Relaxed structures from a DFT study of an adlayer of C6H6 on Si-terminated Mo3Si(110)

They can include metastable forms and reference structures, such as a clean host or a free molecule. Learned potentials proposed many of the starting structures, and made any amorphous part.

A slab (C30H30Mo72Si36), relaxed in rev-vdW-DF2 with the first 48 atoms held:
168
Lattice="14.6733 0 0 -4.8911 13.8341 0 0 0 27.5" pbc="T T F"
Si 7.337 0 6
Si 3.261 1.153 6
Si -0.815 2.306 6
Si 9.782 3.459 6
Si 5.706 4.611 6
Si 1.63 5.764 6
Si -2.446 6.917 6
Si 8.152 8.07 6
Si 4.076 9.223 6
Si 0 10.376 6
Si -4.076 11.528 6
Si 6.522 12.681 6
Mo 0.815 0.288 6.865
Mo 9.782 0.865 6.865
Mo 7.337 2.594 6.865
Mo 1.63 3.17 6.865
Mo -0.815 4.9 6.865
Mo 8.152 5.476 6.865
Mo 5.706 7.205 6.865
Mo 0 7.782 6.865
Mo -2.446 9.511 6.865
Mo 6.521 10.087 6.865
Mo 4.076 11.817 6.865
Mo -1.63 12.393 6.865
Mo 5.299 0.576 7.729
Mo 12.635 0.576 7.729
Mo 4.484 2.882 7.729
Mo 11.82 2.882 7.729
Mo 3.668 5.188 7.729
Mo 11.005 5.188 7.729
Mo 2.853 7.493 7.729
Mo 10.19 7.493 7.729
Mo 2.038 9.799 7.729
Mo 9.375 9.799 7.729
Mo 1.223 12.105 7.729
Mo 8.559 12.105 7.729
Mo 8.152 0.288 8.594
Mo 2.446 0.865 8.594
Mo 0 2.594 8.594
Mo 8.967 3.17 8.594
Mo 6.522 4.9 8.594
Mo 0.815 5.476 8.594
Mo -1.63 7.205 8.594
Mo 7.337 7.782 8.594
Mo 4.891 9.511 8.594
Mo -0.815 10.087 8.594
Mo -3.261 11.817 8.594
Mo 5.706 12.393 8.594
Si 0.016 0.004 9.439
Si 10.579 1.147 9.438
Si 6.532 2.31 9.44
Si 2.43 3.451 9.435
Si -1.619 4.616 9.441
Si 8.952 5.758 9.436
Si 4.904 6.922 9.435
Si 0.801 8.065 9.435
Si -3.246 9.228 9.438
Si 7.323 10.37 9.44
Si 3.279 11.535 9.437
Si -0.833 12.678 9.438
Mo 4.173 1.476 10.326
Mo 12.944 1.985 10.309
Mo 10.697 3.781 10.323
Mo 4.794 4.285 10.317
Mo 2.54 6.087 10.32
Mo 11.319 6.592 10.314
Mo 9.065 8.397 10.317
Mo 3.165 8.901 10.32
Mo 0.912 10.701 10.31
Mo 9.682 11.205 10.32
Mo 7.432 13.002 10.316
Mo 1.533 13.514 10.313
Mo 1.221 1.729 11.162
Mo 8.554 1.727 11.158
Mo 0.403 4.035 11.156
Mo 7.741 4.033 11.159
Mo -0.408 6.34 11.161
Mo 6.928 6.341 11.155
Mo -1.22 8.649 11.161
Mo 6.114 8.648 11.16
Mo -2.039 10.952 11.159
Mo 5.299 10.952 11.162
Mo -2.853 13.257 11.165
Mo 4.481 13.256 11.166
Mo 11.349 1.422 12.112
Mo 5.785 2.04 12.136
Mo 3.178 3.719 12.104
Mo 12.309 4.346 12.142
Mo 9.71 6.025 12.103
Mo 4.148 6.659 12.11
Mo 1.551 8.334 12.107
Mo 10.67 8.965 12.116
Mo 8.076 10.64 12.13
Mo 2.507 11.261 12.109
Mo -0.065 12.945 12.11
Mo 9.032 13.569 12.114
Si 3.338 1.183 12.698
Si 13.784 2.269 12.673
Si 9.858 3.485 12.683
Si 5.62 4.588 12.675
Si 1.706 5.79 12.691
Si 12.148 6.896 12.673
Si 8.235 8.091 12.676
Si 3.994 9.196 12.693
Si 0.074 10.405 12.68
Si 10.515 11.505 12.684
Si 6.597 12.719 12.687
Si 2.37 13.797 12.683
H 6.215 9.463 14.712
H 6.871 5.96 14.815
H 7.799 3.136 14.977
H -0.552 5.416 14.952
H 9.3 5.579 15.144
H 4.817 11.449 15.221
H 9.179 1.089 15.314
C -0.999 4.489 15.322
C 7.344 2.232 15.388
H 0.883 3.423 15.363
H 11.669 5.288 15.365
C 6.593 10.235 15.387
C 8.12 1.084 15.588
H 5.383 3.118 15.559
C -0.191 3.368 15.555
C 12.298 4.416 15.55
H -3.543 11.274 15.636
H -1.206 12.125 15.585
C 5.984 2.219 15.707
H 8.456 9.213 15.743
C -2.707 10.578 15.737
C -1.395 11.057 15.718
C 5.803 11.35 15.683
C 7.342 6.25 15.758
C -0.325 10.166 15.845
H 0.702 10.538 15.828
C 8.711 6.043 15.943
H 10.699 8.829 15.89
C -2.95 9.21 15.879
C -0.767 2.181 16.01
C 11.725 3.227 16.017
C -1.879 8.322 16.01
C -0.567 8.797 15.993
C 7.857 10.098 15.964
H -2.067 7.254 16.134
H 0.27 8.102 16.088
C 2.645 13.767 16.121
C 5.4 1.062 16.233
H -0.143 1.299 16.174
C 12.528 2.112 16.242
H 10.649 3.176 16.197
H 3.246 12.871 16.283
C 1.285 13.758 16.446
H 4.336 1.054 16.479
H 12.084 1.178 16.585
H 5.512 7.001 16.621
C 6.277 12.324 16.563
C 6.581 6.836 16.771
C 8.333 11.077 16.84
H 5.654 13.187 16.81
H 0.834 12.859 16.869
C 9.322 6.427 17.139
C 7.543 12.188 17.139
H 10.391 6.261 17.291
H 9.315 10.963 17.304
H 7.911 12.944 17.836
C 7.191 7.223 17.965
C 8.56 7.02 18.149
H 6.599 7.692 18.753
H 9.037 7.324 19.082

A slab (C30H30Mo72Si36), relaxed in rev-vdW-DF2 with the first 48 atoms held:
168
Lattice="14.6733 0 0 -4.8911 13.8341 0 0 0 27.5" pbc="T T F"
Si 7.337 0 6
Si 3.261 1.153 6
Si -0.815 2.306 6
Si 9.782 3.459 6
Si 5.706 4.611 6
Si 1.63 5.764 6
Si -2.446 6.917 6
Si 8.152 8.07 6
Si 4.076 9.223 6
Si 0 10.376 6
Si -4.076 11.528 6
Si 6.522 12.681 6
Mo 0.815 0.288 6.865
Mo 9.782 0.865 6.865
Mo 7.337 2.594 6.865
Mo 1.63 3.17 6.865
Mo -0.815 4.9 6.865
Mo 8.152 5.476 6.865
Mo 5.706 7.205 6.865
Mo 0 7.782 6.865
Mo -2.446 9.511 6.865
Mo 6.521 10.087 6.865
Mo 4.076 11.817 6.865
Mo -1.63 12.393 6.865
Mo 5.299 0.576 7.729
Mo 12.635 0.576 7.729
Mo 4.484 2.882 7.729
Mo 11.82 2.882 7.729
Mo 3.668 5.188 7.729
Mo 11.005 5.188 7.729
Mo 2.853 7.493 7.729
Mo 10.19 7.493 7.729
Mo 2.038 9.799 7.729
Mo 9.375 9.799 7.729
Mo 1.223 12.105 7.729
Mo 8.559 12.105 7.729
Mo 8.152 0.288 8.594
Mo 2.446 0.865 8.594
Mo 0 2.594 8.594
Mo 8.967 3.17 8.594
Mo 6.522 4.9 8.594
Mo 0.815 5.476 8.594
Mo -1.63 7.205 8.594
Mo 7.337 7.782 8.594
Mo 4.891 9.511 8.594
Mo -0.815 10.087 8.594
Mo -3.261 11.817 8.594
Mo 5.706 12.393 8.594
Si 0.016 0.005 9.435
Si 10.579 1.148 9.438
Si 6.538 2.311 9.439
Si 2.433 3.454 9.438
Si -1.615 4.618 9.439
Si 8.955 5.76 9.442
Si 4.908 6.92 9.436
Si 0.798 8.064 9.438
Si -3.243 9.227 9.437
Si 7.322 10.371 9.435
Si 3.278 11.536 9.436
Si -0.828 12.678 9.439
Mo 4.173 1.475 10.319
Mo 12.946 1.984 10.312
Mo 10.693 3.785 10.318
Mo 4.795 4.289 10.326
Mo 2.545 6.088 10.313
Mo 11.316 6.593 10.328
Mo 9.065 8.39 10.316
Mo 3.164 8.898 10.311
Mo 0.912 10.7 10.309
Mo 9.687 11.205 10.315
Mo 7.433 13.004 10.318
Mo 1.531 13.511 10.324
Mo 1.223 1.73 11.16
Mo 8.562 1.73 11.167
Mo 0.411 4.036 11.164
Mo 7.748 4.037 11.164
Mo -0.406 6.341 11.162
Mo 6.929 6.34 11.164
Mo -1.22 8.647 11.163
Mo 6.111 8.646 11.153
Mo -2.032 10.955 11.162
Mo 5.299 10.951 11.16
Mo -2.852 13.257 11.16
Mo 4.484 13.258 11.159
Mo 11.354 1.415 12.111
Mo 5.782 2.044 12.11
Mo 3.181 3.726 12.122
Mo 12.3 4.346 12.111
Mo 9.708 6.024 12.138
Mo 4.144 6.66 12.115
Mo 1.575 8.339 12.117
Mo 10.677 8.966 12.103
Mo 8.085 10.644 12.111
Mo 2.519 11.261 12.099
Mo -0.074 12.937 12.134
Mo 9.042 13.573 12.11
Si 3.338 1.184 12.678
Si 13.787 2.276 12.681
Si 9.87 3.478 12.688
Si 5.626 4.582 12.696
Si 1.705 5.802 12.678
Si 12.151 6.893 12.698
Si 8.227 8.112 12.674
Si 4.004 9.2 12.684
Si 0.084 10.393 12.678
Si 10.525 11.504 12.684
Si 6.599 12.706 12.688
Si 2.365 13.801 12.689
H 9.53 0.508 14.682
H 7.622 5.584 14.801
H 6.091 10.24 15.075
H 6.593 7.806 15.189
C 8.5 5.306 15.39
H 7.968 3.211 15.463
H 9.274 7.323 15.484
C 5.364 9.552 15.516
C 5.647 8.184 15.583
H -2.55 13.657 15.577
H -0.059 13.7 15.615
C 9.459 0.125 15.704
C -0.453 4.6 15.728
C 0.83 5.149 15.727
H -1.329 5.249 15.653
H 0.96 6.232 15.665
C -1.989 12.725 15.676
C -0.591 12.749 15.691
H 7.33 0.457 15.838
H 13.05 2.785 15.812
C -0.618 3.214 15.808
C 8.695 3.971 15.762
C 1.95 4.313 15.8
H 2.954 4.743 15.787
C 9.429 6.28 15.768
H -3.762 11.493 15.769
C -2.67 11.51 15.772
C 0.125 11.554 15.802
H 1.217 11.573 15.802
H 6.678 13.525 15.844
H 0.366 1.296 15.935
H 2.662 2.28 15.929
C 0.501 2.379 15.88
C 1.785 2.929 15.874
H -2.487 9.362 15.916
H 0.002 9.399 15.949
C -1.954 10.314 15.867
C -0.557 10.335 15.882
C 4.152 10.041 16.011
H 3.937 11.11 15.959
C 4.718 7.304 16.139
H 4.947 6.237 16.194
C 8.223 0.095 16.355
C 5.714 13.501 16.359
C 9.812 3.614 16.517
C 10.553 5.918 16.516
C 3.508 7.793 16.639
C 3.227 9.159 16.576
H 9.959 2.574 16.813
H 11.277 6.68 16.813
C 10.741 4.589 16.893
H 2.286 9.542 16.978
H 2.788 7.108 17.092
H 11.613 4.309 17.488
C 5.622 13.012 17.663
C 3.24 13.439 17.66
H 6.516 12.648 18.174
H 2.274 13.413 18.167
C 4.387 12.981 18.313
H 4.315 12.594 19.331

A slab (C30H30Mo72Si36), relaxed in rev-vdW-DF2 with the first 48 atoms held:
168
Lattice="14.6733 0 0 -4.8911 13.8341 0 0 0 27.5" pbc="T T F"
Si 7.337 0 6
Si 3.261 1.153 6
Si -0.815 2.306 6
Si 9.782 3.459 6
Si 5.706 4.611 6
Si 1.63 5.764 6
Si -2.446 6.917 6
Si 8.152 8.07 6
Si 4.076 9.223 6
Si 0 10.376 6
Si -4.076 11.528 6
Si 6.522 12.681 6
Mo 0.815 0.288 6.865
Mo 9.782 0.865 6.865
Mo 7.337 2.594 6.865
Mo 1.63 3.17 6.865
Mo -0.815 4.9 6.865
Mo 8.152 5.476 6.865
Mo 5.706 7.205 6.865
Mo 0 7.782 6.865
Mo -2.446 9.511 6.865
Mo 6.521 10.087 6.865
Mo 4.076 11.817 6.865
Mo -1.63 12.393 6.865
Mo 5.299 0.576 7.729
Mo 12.635 0.576 7.729
Mo 4.484 2.882 7.729
Mo 11.82 2.882 7.729
Mo 3.668 5.188 7.729
Mo 11.005 5.188 7.729
Mo 2.853 7.493 7.729
Mo 10.19 7.493 7.729
Mo 2.038 9.799 7.729
Mo 9.375 9.799 7.729
Mo 1.223 12.105 7.729
Mo 8.559 12.105 7.729
Mo 8.152 0.288 8.594
Mo 2.446 0.865 8.594
Mo 0 2.594 8.594
Mo 8.967 3.17 8.594
Mo 6.522 4.9 8.594
Mo 0.815 5.476 8.594
Mo -1.63 7.205 8.594
Mo 7.337 7.782 8.594
Mo 4.891 9.511 8.594
Mo -0.815 10.087 8.594
Mo -3.261 11.817 8.594
Mo 5.706 12.393 8.594
Si 0.014 0.005 9.436
Si 10.579 1.149 9.438
Si 6.535 2.311 9.436
Si 2.43 3.454 9.435
Si -1.619 4.618 9.441
Si 8.951 5.759 9.438
Si 4.903 6.92 9.44
Si 0.797 8.063 9.438
Si -3.248 9.225 9.441
Si 7.319 10.369 9.437
Si 3.274 11.533 9.436
Si -0.831 12.677 9.434
Mo 4.17 1.476 10.322
Mo 12.944 1.986 10.311
Mo 10.696 3.783 10.321
Mo 4.793 4.291 10.319
Mo 2.543 6.09 10.323
Mo 11.316 6.594 10.32
Mo 9.063 8.393 10.325
Mo 3.163 8.897 10.307
Mo 0.909 10.698 10.321
Mo 9.684 11.203 10.308
Mo 7.431 13.004 10.317
Mo 1.532 13.512 10.318
Mo 1.218 1.728 11.16
Mo 8.557 1.729 11.164
Mo 0.404 4.035 11.155
Mo 7.742 4.034 11.158
Mo -0.41 6.34 11.164
Mo 6.923 6.34 11.161
Mo -1.225 8.648 11.165
Mo 6.109 8.645 11.155
Mo -2.041 10.951 11.156
Mo 5.294 10.952 11.162
Mo -2.857 13.257 11.16
Mo 4.48 13.257 11.158
Mo 11.35 1.417 12.111
Mo 5.776 2.042 12.114
Mo 3.177 3.719 12.105
Mo 12.302 4.343 12.137
Mo 9.702 6.022 12.108
Mo 4.148 6.664 12.136
Mo 1.57 8.337 12.109
Mo 10.666 8.972 12.133
Mo 8.088 10.642 12.109
Mo 2.517 11.268 12.111
Mo -0.08 12.942 12.107
Mo 9.038 13.573 12.109
Si 3.332 1.18 12.695
Si 13.787 2.274 12.678
Si 9.863 3.482 12.685
Si 5.621 4.578 12.684
Si 1.706 5.791 12.687
Si 12.141 6.892 12.682
Si 8.225 8.1 12.69
Si 3.999 9.207 12.673
Si 0.077 10.405 12.693
Si 10.519 11.512 12.672
Si 6.599 12.707 12.686
Si 2.361 13.807 12.685
H 7.759 5.286 14.57
H 9.387 0.149 14.767
H 6.177 7.269 15.111
H -1.956 9.432 15.159
H 7.806 2.903 15.273
H 0.784 4.41 15.278
H -1.352 5.689 15.256
H 5.96 9.75 15.292
H -1.925 11.917 15.314
C 5.225 7.714 15.405
C -0.155 3.909 15.525
C -1.359 4.623 15.498
C 5.103 9.107 15.509
C -2.853 9.97 15.477
C 8.146 5.018 15.557
H 4.224 5.81 15.596
C -2.835 11.367 15.565
C 4.125 6.895 15.668
H 10.641 8.176 15.703
C -0.157 2.55 15.844
C 12.111 3.977 15.796
H 11.17 4.532 15.778
C 10.652 9.265 15.776
H 6.549 13.079 15.816
C 4.448 13.557 15.774
H 0.784 1.993 15.851
C 3.881 9.675 15.877
H 7.217 0.067 15.99
C 8.173 3.678 15.954
C 2.901 7.468 16.036
H 3.785 10.76 15.951
C -3.987 12.055 15.952
H -3.975 13.146 16.008
C 12.112 2.619 16.128
H 8.589 7.057 16.101
C 2.78 8.853 16.14
C 13.311 1.908 16.151
H 2.039 6.828 16.238
C 9.5 9.958 16.167
C 9.518 11.349 16.255
H 13.309 0.845 16.402
H 11.172 2.116 16.361
C 8.615 6.012 16.418
H 1.823 9.301 16.418
H 8.583 9.411 16.398
C 5.605 13.048 16.367
C 3.233 13.512 16.461
H 8.615 11.888 16.551
C 8.667 3.335 17.214
H 8.686 2.289 17.526
C 9.115 5.67 17.677
C 5.55 12.5 17.651
C 3.178 12.964 17.745
C 9.139 4.331 18.073
H 6.453 12.098 18.116
H 9.486 6.447 18.348
C 4.337 12.46 18.34
H 2.228 12.927 18.282
H 9.531 4.061 19.055
H 4.292 12.028 19.341

A slab (C42H42Mo72Si36), relaxed in rev-vdW-DF2 with the first 48 atoms held:
192
Lattice="14.6733 0 0 -4.8911 13.8341 0 0 0 27.5" pbc="T T F"
Si 7.337 0 6
Si 3.261 1.153 6
Si -0.815 2.306 6
Si 9.782 3.459 6
Si 5.706 4.611 6
Si 1.63 5.764 6
Si -2.446 6.917 6
Si 8.152 8.07 6
Si 4.076 9.223 6
Si 0 10.376 6
Si -4.076 11.528 6
Si 6.522 12.681 6
Mo 0.815 0.288 6.865
Mo 9.782 0.865 6.865
Mo 7.337 2.594 6.865
Mo 1.63 3.17 6.865
Mo -0.815 4.9 6.865
Mo 8.152 5.476 6.865
Mo 5.706 7.205 6.865
Mo 0 7.782 6.865
Mo -2.446 9.511 6.865
Mo 6.521 10.087 6.865
Mo 4.076 11.817 6.865
Mo -1.63 12.393 6.865
Mo 5.299 0.576 7.729
Mo 12.635 0.576 7.729
Mo 4.484 2.882 7.729
Mo 11.82 2.882 7.729
Mo 3.668 5.188 7.729
Mo 11.005 5.188 7.729
Mo 2.853 7.493 7.729
Mo 10.19 7.493 7.729
Mo 2.038 9.799 7.729
Mo 9.375 9.799 7.729
Mo 1.223 12.105 7.729
Mo 8.559 12.105 7.729
Mo 8.152 0.288 8.594
Mo 2.446 0.865 8.594
Mo 0 2.594 8.594
Mo 8.967 3.17 8.594
Mo 6.522 4.9 8.594
Mo 0.815 5.476 8.594
Mo -1.63 7.205 8.594
Mo 7.337 7.782 8.594
Mo 4.891 9.511 8.594
Mo -0.815 10.087 8.594
Mo -3.261 11.817 8.594
Mo 5.706 12.393 8.594
Si 10.582 1.146 9.434
Si 6.535 2.309 9.431
Si 2.431 3.456 9.432
Si -1.615 4.617 9.434
Si 8.942 5.769 9.434
Si 4.898 6.916 9.434
Si 0.801 8.065 9.434
Si -3.263 9.23 9.434
Si 7.336 10.368 9.437
Si 3.275 11.53 9.434
Si -0.824 12.68 9.425
Si -4.87 13.828 9.435
Mo 4.175 1.476 10.313
Mo 12.947 1.982 10.307
Mo 10.694 3.778 10.309
Mo 4.792 4.289 10.317
Mo 2.542 6.087 10.33
Mo 11.319 6.613 10.3
Mo 3.166 8.894 10.31
Mo 0.912 10.698 10.314
Mo 7.43 12.985 10.309
Mo 1.534 13.512 10.322
Mo 9.054 8.409 10.376
Mo 9.692 11.188 10.376
Mo 7.734 4.023 11.149
Mo -0.395 6.341 11.148
Mo -2.014 10.955 11.149
Mo 4.472 13.256 11.145
Mo 1.231 1.738 11.152
Mo 8.553 1.725 11.154
Mo 0.413 4.037 11.157
Mo 6.901 6.324 11.163
Mo -1.224 8.645 11.166
Mo 6.09 8.64 11.16
Mo 5.3 10.953 11.173
Mo -2.827 13.274 11.156
Mo 9.705 5.98 12.034
Mo 9.045 13.618 12.048
Mo 11.35 1.422 12.105
Mo 5.769 2.034 12.115
Mo 3.185 3.719 12.11
Mo 12.295 4.342 12.103
Mo 4.146 6.657 12.136
Mo 1.557 8.33 12.102
Mo 2.519 11.268 12.106
Mo -0.08 12.938 12.102
Mo 10.8 8.949 12.193
Mo 7.954 10.646 12.198
Si 3.344 1.184 12.687
Si 13.785 2.29 12.677
Si 9.861 3.476 12.679
Si 5.621 4.564 12.683
Si 1.706 5.791 12.699
Si 12.177 6.844 12.659
Si 8.153 8.015 12.706
Si 3.979 9.205 12.677
Si 0.085 10.394 12.682
Si -4.063 11.582 12.694
Si 6.57 12.758 12.675
Si 2.368 13.804 12.688
C 10.274 11.024 14.547
H 7.825 2.759 14.598
C 10.013 8.513 14.623
C 8.53 8.577 14.556
C 10.82 9.635 14.561
C 7.988 9.97 14.568
C 8.796 11.091 14.633
H -2.779 9.518 14.742
H 6.917 10.091 14.747
H 9.015 0.36 14.822
H 10.457 7.551 14.877
H 8.351 12.057 14.876
H 13.069 4.504 15.005
H -0.265 6.601 15.13
H 5.857 7.036 15.097
H -3.889 11.709 15.241
H 8.042 7.911 15.287
H 4.431 11.774 15.279
H 0.813 3.908 15.418
H 8.481 5.017 15.394
H -0.651 10.922 15.435
H 1.506 12.135 15.37
H 3.196 3.186 15.541
C 7.4 3.153 15.525
C 4.882 7.24 15.545
C 9.715 0.039 15.599
H 5.159 9.384 15.591
C 1.059 2.884 15.709
H 4.349 5.155 15.658
C 12.771 5.302 15.694
C 2.394 2.48 15.772
C -1.148 6.478 15.763
C 4.487 8.554 15.821
H 6.202 1.395 15.893
C 4.028 6.179 15.855
C 5 12.51 15.856
C 0.039 1.974 15.998
H 13.666 2.286 15.952
C 7.768 4.424 15.975
C 2.712 1.167 16.131
H 10.283 2.051 16.117
H 3.755 0.845 16.182
C 10.436 0.989 16.322
C 6.485 2.388 16.252
C -0.265 11.385 16.349
C 0.952 12.07 16.312
C 1.691 0.261 16.425
C 0.355 0.66 16.353
H 11.035 4.238 16.422
C 2.778 6.434 16.424
C 3.24 8.811 16.391
C 11.633 5.15 16.489
C -1.532 7.499 16.636
H 2.929 9.838 16.6
H 9.336 13.787 16.581
H 2.11 5.605 16.671
C 2.383 7.748 16.687
H -0.945 8.419 16.69
H -2.94 13.077 16.723
C 5.899 12.101 16.844
H 1.408 7.945 17.137
H 6.031 11.039 17.064
C 7.221 4.928 17.157
C 11.342 0.58 17.303
C 5.936 2.895 17.432
C 11.25 6.172 17.361
C 12.005 7.346 17.435
H 2.405 13.203 17.441
H 7.499 5.924 17.509
C -0.982 11.297 17.544
C 1.452 12.671 17.47
H -1.932 10.757 17.574
C 6.627 13.053 17.563
H 11.909 1.322 17.869
C 6.304 4.164 17.884
H 5.216 2.3 18
H 10.361 6.051 17.984
H 11.705 8.145 18.116
H 7.328 12.732 18.337
C -0.485 11.902 18.701
C 0.73 12.589 18.663
H 5.869 4.565 18.802
H -1.047 11.837 19.636
H 1.118 13.061 19.568

A slab (C42H42Mo72Si36), relaxed in rev-vdW-DF2 with the first 48 atoms held:
192
Lattice="14.6733 0 0 -4.8911 13.8341 0 0 0 27.5" pbc="T T F"
Si 7.337 0 6
Si 3.261 1.153 6
Si -0.815 2.306 6
Si 9.782 3.459 6
Si 5.706 4.611 6
Si 1.63 5.764 6
Si -2.446 6.917 6
Si 8.152 8.07 6
Si 4.076 9.223 6
Si 0 10.376 6
Si -4.076 11.528 6
Si 6.522 12.681 6
Mo 0.815 0.288 6.865
Mo 9.782 0.865 6.865
Mo 7.337 2.594 6.865
Mo 1.63 3.17 6.865
Mo -0.815 4.9 6.865
Mo 8.152 5.476 6.865
Mo 5.706 7.205 6.865
Mo 0 7.782 6.865
Mo -2.446 9.511 6.865
Mo 6.521 10.087 6.865
Mo 4.076 11.817 6.865
Mo -1.63 12.393 6.865
Mo 5.299 0.576 7.729
Mo 12.635 0.576 7.729
Mo 4.484 2.882 7.729
Mo 11.82 2.882 7.729
Mo 3.668 5.188 7.729
Mo 11.005 5.188 7.729
Mo 2.853 7.493 7.729
Mo 10.19 7.493 7.729
Mo 2.038 9.799 7.729
Mo 9.375 9.799 7.729
Mo 1.223 12.105 7.729
Mo 8.559 12.105 7.729
Mo 8.152 0.288 8.594
Mo 2.446 0.865 8.594
Mo 0 2.594 8.594
Mo 8.967 3.17 8.594
Mo 6.522 4.9 8.594
Mo 0.815 5.476 8.594
Mo -1.63 7.205 8.594
Mo 7.337 7.782 8.594
Mo 4.891 9.511 8.594
Mo -0.815 10.087 8.594
Mo -3.261 11.817 8.594
Mo 5.706 12.393 8.594
Si 10.582 1.147 9.434
Si 6.535 2.31 9.432
Si 2.432 3.455 9.432
Si -1.615 4.618 9.434
Si 8.945 5.77 9.435
Si 4.9 6.918 9.427
Si 0.804 8.068 9.435
Si -3.261 9.231 9.434
Si 7.337 10.369 9.436
Si 3.277 11.532 9.435
Si -0.823 12.682 9.428
Si -4.867 13.83 9.435
Mo 4.175 1.478 10.314
Mo 12.947 1.984 10.306
Mo 10.692 3.779 10.309
Mo 4.789 4.287 10.319
Mo 2.539 6.087 10.324
Mo 11.322 6.617 10.307
Mo 3.164 8.903 10.319
Mo 0.913 10.7 10.309
Mo 7.431 12.987 10.303
Mo 1.536 13.513 10.325
Mo 9.058 8.411 10.373
Mo 9.692 11.19 10.375
Mo -0.393 6.345 11.149
Mo 4.476 13.258 11.147
Mo 1.235 1.742 11.157
Mo 8.553 1.725 11.156
Mo 0.415 4.039 11.154
Mo 7.731 4.024 11.155
Mo 6.903 6.324 11.157
Mo -1.218 8.649 11.168
Mo 6.092 8.643 11.154
Mo -2.015 10.959 11.153
Mo 5.301 10.954 11.171
Mo -2.827 13.276 11.158
Mo 9.704 5.978 12.037
Mo 9.044 13.623 12.04
Mo 11.356 1.425 12.108
Mo 5.774 2.036 12.117
Mo 3.183 3.721 12.124
Mo 12.299 4.342 12.096
Mo 4.147 6.662 12.102
Mo 1.554 8.339 12.114
Mo 2.509 11.263 12.11
Mo -0.073 12.941 12.113
Mo 10.805 8.954 12.189
Mo 7.949 10.645 12.199
Si 3.349 1.184 12.687
Si 13.786 2.297 12.681
Si 9.856 3.476 12.678
Si 5.61 4.578 12.684
Si 1.701 5.797 12.691
Si 12.185 6.84 12.673
Si 8.153 8.015 12.694
Si 3.992 9.203 12.691
Si 0.082 10.407 12.68
Si -4.076 11.588 12.698
Si 6.577 12.756 12.666
Si 2.373 13.8 12.689
C 8.532 8.55 14.546
C 10.797 9.649 14.548
C 10.229 11.03 14.546
H 7.382 2.629 14.602
C 10.013 8.511 14.608
C 7.96 9.93 14.57
C 8.746 11.067 14.627
H -2.8 9.553 14.712
H 6.884 10.026 14.749
H 9.808 1.148 14.909
H 10.47 7.554 14.856
H 8.281 12.02 14.884
H 4.358 12.561 14.902
H 5.8 7.594 15.067
H 11.932 4.396 15.298
H 3.699 6.311 15.258
H 8.067 7.858 15.266
H -3.959 11.707 15.269
C 10.298 0.476 15.621
C 6.979 2.64 15.621
H 6.574 4.763 15.595
H -1.027 8.671 15.645
C 5.089 12.947 15.619
H 3.243 4.011 15.718
H 0.783 4.475 15.682
H 1.357 7.973 15.678
C 2.522 3.193 15.785
C 1.149 3.449 15.774
H 7.266 0.522 15.915
H 4.061 1.684 15.903
C 2.987 1.877 15.888
C 0.239 2.391 15.866
H -0.835 2.59 15.867
H 9.511 4.254 15.864
C 1.09 9.014 15.875
C -0.249 9.41 15.853
H -0.016 0.254 16.025
C 2.076 0.82 15.97
C 0.703 1.076 15.959
C 11.495 5.108 16.003
C 5.303 7.524 16.04
H -2.447 13.626 16.038
C 4.114 6.798 16.146
C 2.091 9.952 16.14
C -0.587 10.746 16.087
H -1.635 11.058 16.071
C 6.53 3.839 16.18
H 3.137 9.636 16.16
C 10.134 5.033 16.312
H -1.319 6.159 16.331
C 0.414 11.687 16.339
C 6.919 1.458 16.362
C 1.752 11.287 16.37
C 11.234 0.974 16.528
H 11.47 2.041 16.536
H 5.44 11.025 16.544
C 5.701 12.087 16.532
H 0.152 12.734 16.508
C 12.29 6.102 16.578
H 2.537 12.018 16.577
H 6.772 8.718 17.089
C 9.569 5.954 17.198
C 5.839 8.153 17.166
C 11.861 0.109 17.429
H 8.506 5.887 17.445
C 3.46 6.702 17.375
C 6.648 12.584 17.432
C 6.023 3.858 17.482
H 2.535 6.127 17.459
C 11.724 7.025 17.461
C 6.418 1.475 17.665
C 10.364 6.95 17.769
H 5.665 4.795 17.915
H -2.328 7.804 17.907
H 12.598 0.497 18.136
H 7.134 11.909 18.142
H 6.376 0.552 18.248
C 5.969 2.675 18.224
C 5.18 8.063 18.395
C 3.991 7.338 18.499
H 9.921 7.672 18.459
H 5.572 2.688 19.241
H 5.595 8.559 19.275
H 3.475 7.27 19.459
